Relaxed structures from a DFT study of MoO2(HCl)(NH)Cl adsorbed on Mo/N-terminated β-Mo2N(001)

They can include metastable forms and reference structures, such as a clean host or a free molecule. Learned potentials proposed many of the starting structures, and made any amorphous part.

A slab (Cl2H2Mo73N37O2), relaxed in rev-vdW-DF2 with the first 72 atoms held:
116
Lattice="12.0037 0 0 -3.0009 9.0027 0 0 0 27.5" pbc="T T F"
Mo 1.511 1.5 6
Mo 7.512 1.5 6
Mo -1.49 4.501 6
Mo 4.511 4.501 6
Mo 1.51 7.502 6
Mo 7.512 7.502 6
N 0.01 0 6.094
N 6.012 0 6.094
N 3.011 3.001 6.094
N 9.013 3.001 6.094
N 0.01 6.002 6.094
N 6.012 6.002 6.094
Mo 4.511 1.5 6.189
Mo 10.513 1.5 6.189
Mo 1.511 4.501 6.189
Mo 7.512 4.501 6.189
Mo -1.49 7.502 6.189
Mo 4.511 7.502 6.189
Mo 3.011 0 7.997
Mo 9.013 0 7.997
Mo 0.01 3.001 7.997
Mo 6.012 3.001 7.997
Mo 3.011 6.002 7.997
Mo 9.013 6.002 7.997
N 1.511 1.5 8.091
N 7.512 1.5 8.091
N -1.49 4.501 8.091
N 4.511 4.501 8.091
N 1.51 7.502 8.091
N 7.512 7.502 8.091
Mo 0.01 0 8.185
Mo 6.012 0 8.185
Mo 3.011 3.001 8.185
Mo 9.013 3.001 8.185
Mo 0.01 6.002 8.185
Mo 6.012 6.002 8.185
Mo 4.511 1.5 9.993
Mo 10.513 1.5 9.993
Mo 1.511 4.501 9.993
Mo 7.512 4.501 9.993
Mo -1.49 7.502 9.993
Mo 4.511 7.502 9.993
N 3.011 0 10.088
N 9.013 0 10.088
N 0.01 3.001 10.088
N 6.012 3.001 10.088
N 3.011 6.002 10.088
N 9.013 6.002 10.088
Mo 1.511 1.5 10.182
Mo 7.512 1.5 10.182
Mo -1.49 4.501 10.182
Mo 4.511 4.501 10.182
Mo 1.51 7.502 10.182
Mo 7.512 7.502 10.182
Mo 0.01 0 11.99
Mo 6.012 0 11.99
Mo 3.011 3.001 11.99
Mo 9.013 3.001 11.99
Mo 0.01 6.002 11.99
Mo 6.012 6.002 11.99
N 4.511 1.5 12.084
N 10.513 1.5 12.084
N 1.511 4.501 12.084
N 7.512 4.501 12.084
N -1.49 7.502 12.084
N 4.511 7.502 12.084
Mo 3.011 0 12.178
Mo 9.013 0 12.178
Mo 0.01 3.001 12.178
Mo 6.012 3.001 12.178
Mo 3.011 6.002 12.178
Mo 9.013 6.002 12.178
N 0.007 0.004 14.039
N 6.017 0.004 14.043
N 3.025 2.989 14.046
N 8.992 3.006 14.04
N 0.01 5.998 14.049
Mo 1.5 1.483 14.122
Mo -1.481 4.497 14.078
N 6.008 6.003 14.055
Mo 1.502 7.497 14.082
Mo 7.521 7.528 14.139
Mo 7.499 1.507 14.159
Mo 4.514 4.494 14.16
Mo 4.537 1.522 14.255
Mo 10.515 1.512 14.256
Mo 1.504 4.488 14.257
Mo 7.478 4.482 14.255
Mo -1.487 7.492 14.258
Mo 4.517 7.511 14.256
Mo 6.048 0.017 16.041
Mo 8.996 0.006 15.966
Mo 0.014 3.006 15.952
Mo 3.004 3.044 16.036
Mo 6.015 3.015 15.964
Mo 9.014 2.952 16.031
Mo 3.026 6.012 15.954
Mo 5.964 6.007 16.046
Mo -0.005 8.979 16.049
Mo 9.047 6.04 16.059
N 1.505 1.544 16.215
N 10.507 4.441 16.195
Mo -0.035 6.052 16.224
N 1.569 7.498 16.174
Mo -2.951 8.943 16.15
N 7.433 7.526 16.253
N 7.498 1.52 16.354
N 4.513 4.495 16.354
O 9.07 6.102 18.025
Mo -1.551 7.331 18.116
N -0.048 6.112 18.177
O -2.848 8.985 18.209
Cl 3.243 0.218 18.442
H 8.447 8.978 18.875
H 0.48 5.74 18.972
Cl -1.642 7.283 20.499

A slab (Cl2H2Mo73N37O2), relaxed in rev-vdW-DF2 with the first 72 atoms held:
116
Lattice="12.0037 0 0 -3.0009 9.0027 0 0 0 27.5" pbc="T T F"
Mo 1.511 1.5 6
Mo 7.512 1.5 6
Mo -1.49 4.501 6
Mo 4.511 4.501 6
Mo 1.51 7.502 6
Mo 7.512 7.502 6
N 0.01 0 6.094
N 6.012 0 6.094
N 3.011 3.001 6.094
N 9.013 3.001 6.094
N 0.01 6.002 6.094
N 6.012 6.002 6.094
Mo 4.511 1.5 6.189
Mo 10.513 1.5 6.189
Mo 1.511 4.501 6.189
Mo 7.512 4.501 6.189
Mo -1.49 7.502 6.189
Mo 4.511 7.502 6.189
Mo 3.011 0 7.997
Mo 9.013 0 7.997
Mo 0.01 3.001 7.997
Mo 6.012 3.001 7.997
Mo 3.011 6.002 7.997
Mo 9.013 6.002 7.997
N 1.511 1.5 8.091
N 7.512 1.5 8.091
N -1.49 4.501 8.091
N 4.511 4.501 8.091
N 1.51 7.502 8.091
N 7.512 7.502 8.091
Mo 0.01 0 8.185
Mo 6.012 0 8.185
Mo 3.011 3.001 8.185
Mo 9.013 3.001 8.185
Mo 0.01 6.002 8.185
Mo 6.012 6.002 8.185
Mo 4.511 1.5 9.993
Mo 10.513 1.5 9.993
Mo 1.511 4.501 9.993
Mo 7.512 4.501 9.993
Mo -1.49 7.502 9.993
Mo 4.511 7.502 9.993
N 3.011 0 10.088
N 9.013 0 10.088
N 0.01 3.001 10.088
N 6.012 3.001 10.088
N 3.011 6.002 10.088
N 9.013 6.002 10.088
Mo 1.511 1.5 10.182
Mo 7.512 1.5 10.182
Mo -1.49 4.501 10.182
Mo 4.511 4.501 10.182
Mo 1.51 7.502 10.182
Mo 7.512 7.502 10.182
Mo 0.01 0 11.99
Mo 6.012 0 11.99
Mo 3.011 3.001 11.99
Mo 9.013 3.001 11.99
Mo 0.01 6.002 11.99
Mo 6.012 6.002 11.99
N 4.511 1.5 12.084
N 10.513 1.5 12.084
N 1.511 4.501 12.084
N 7.512 4.501 12.084
N -1.49 7.502 12.084
N 4.511 7.502 12.084
Mo 3.011 0 12.178
Mo 9.013 0 12.178
Mo 0.01 3.001 12.178
Mo 6.012 3.001 12.178
Mo 3.011 6.002 12.178
Mo 9.013 6.002 12.178
N 0.014 0 14.024
N 3.019 3.003 14.048
N 9.007 3.01 14.031
N 0.023 5.992 14.048
N 5.996 6.015 14.046
N 6.012 0.001 14.058
Mo 1.514 1.482 14.091
Mo 7.532 1.515 14.132
Mo 10.492 4.499 14.101
Mo 7.513 7.524 14.127
Mo 4.505 4.503 14.161
Mo 1.521 7.491 14.163
Mo 4.519 1.505 14.262
Mo 10.519 1.487 14.258
Mo 1.537 4.522 14.256
Mo 7.509 4.523 14.256
Mo -1.509 7.488 14.263
Mo 4.489 7.491 14.262
Mo 3.033 0.005 15.958
Mo 3.043 3.015 16.044
Mo 6.001 2.992 15.97
Mo 3.007 6 15.97
Mo 5.992 5.959 16.035
Mo 9.002 6 15.961
Mo 0.01 6.054 16.036
Mo 9.052 0.034 16.107
Mo -0.02 2.983 16.129
Mo 9.052 2.954 16.115
Mo 2.963 8.992 16.05
Mo 11.951 0.059 16.181
N 1.586 1.471 16.205
N 7.448 1.502 16.231
N -1.502 4.564 16.203
N 7.495 7.452 16.241
N 4.5 4.507 16.357
N 1.52 7.486 16.365
O 11.872 0.054 18.099
Mo 10.655 1.515 18.115
N -0.093 2.942 18.121
O 9.029 0.129 18.178
Cl 8.771 3.217 18.505
H 6.193 8.348 18.733
H 0.34 3.507 18.857
Cl 10.747 1.415 20.496

A slab (Cl2H2Mo73N37O2), relaxed in rev-vdW-DF2 with the first 72 atoms held:
116
Lattice="12.0037 0 0 -3.0009 9.0027 0 0 0 27.5" pbc="T T F"
Mo 1.511 1.5 6
Mo 7.512 1.5 6
Mo -1.49 4.501 6
Mo 4.511 4.501 6
Mo 1.51 7.502 6
Mo 7.512 7.502 6
N 0.01 0 6.094
N 6.012 0 6.094
N 3.011 3.001 6.094
N 9.013 3.001 6.094
N 0.01 6.002 6.094
N 6.012 6.002 6.094
Mo 4.511 1.5 6.189
Mo 10.513 1.5 6.189
Mo 1.511 4.501 6.189
Mo 7.512 4.501 6.189
Mo -1.49 7.502 6.189
Mo 4.511 7.502 6.189
Mo 3.011 0 7.997
Mo 9.013 0 7.997
Mo 0.01 3.001 7.997
Mo 6.012 3.001 7.997
Mo 3.011 6.002 7.997
Mo 9.013 6.002 7.997
N 1.511 1.5 8.091
N 7.512 1.5 8.091
N -1.49 4.501 8.091
N 4.511 4.501 8.091
N 1.51 7.502 8.091
N 7.512 7.502 8.091
Mo 0.01 0 8.185
Mo 6.012 0 8.185
Mo 3.011 3.001 8.185
Mo 9.013 3.001 8.185
Mo 0.01 6.002 8.185
Mo 6.012 6.002 8.185
Mo 4.511 1.5 9.993
Mo 10.513 1.5 9.993
Mo 1.511 4.501 9.993
Mo 7.512 4.501 9.993
Mo -1.49 7.502 9.993
Mo 4.511 7.502 9.993
N 3.011 0 10.088
N 9.013 0 10.088
N 0.01 3.001 10.088
N 6.012 3.001 10.088
N 3.011 6.002 10.088
N 9.013 6.002 10.088
Mo 1.511 1.5 10.182
Mo 7.512 1.5 10.182
Mo -1.49 4.501 10.182
Mo 4.511 4.501 10.182
Mo 1.51 7.502 10.182
Mo 7.512 7.502 10.182
Mo 0.01 0 11.99
Mo 6.012 0 11.99
Mo 3.011 3.001 11.99
Mo 9.013 3.001 11.99
Mo 0.01 6.002 11.99
Mo 6.012 6.002 11.99
N 4.511 1.5 12.084
N 10.513 1.5 12.084
N 1.511 4.501 12.084
N 7.512 4.501 12.084
N -1.49 7.502 12.084
N 4.511 7.502 12.084
Mo 3.011 0 12.178
Mo 9.013 0 12.178
Mo 0.01 3.001 12.178
Mo 6.012 3.001 12.178
Mo 3.011 6.002 12.178
Mo 9.013 6.002 12.178
N 5.994 0.008 14.042
N 3.007 2.997 14.044
N 9.016 2.998 14.04
N 0.017 6.004 14.044
N 6.011 6.007 14.049
N -2.97 8.999 14.038
Mo 7.518 1.515 14.114
Mo -1.493 4.488 14.098
Mo 4.525 4.504 14.091
Mo 7.503 7.506 14.078
Mo 1.52 1.496 14.16
Mo -1.451 7.531 14.248
Mo 1.506 7.505 14.159
Mo 4.481 1.476 14.252
Mo 10.5 1.496 14.256
Mo 1.508 4.496 14.254
Mo 7.516 4.503 14.266
Mo 4.52 7.513 14.254
Mo 0.013 0.05 16.028
Mo 0.021 3.005 15.961
Mo 2.965 2.99 16.04
Mo 0.061 6.011 16.039
Mo 2.999 5.99 15.957
Mo 0.007 8.994 15.966
Mo 3.02 8.959 16.03
Mo 6.01 8.995 15.95
Mo 6.025 3.021 16.056
Mo 8.991 5.971 16.073
N 7.508 1.449 16.215
Mo 8.938 3.045 16.225
N -1.414 4.483 16.206
N 4.455 4.503 16.183
Mo 6.066 5.943 16.23
N 7.519 7.567 16.193
N 1.52 1.487 16.357
N 1.512 7.512 16.353
Mo 7.626 4.63 18.026
O 8.983 5.936 18.045
O 8.849 3.099 18.126
N 6.089 5.853 18.187
Cl 5.853 2.823 18.494
H 5.441 6.145 18.923
H 8.954 5.835 20.035
Cl 8.175 5.057 20.752
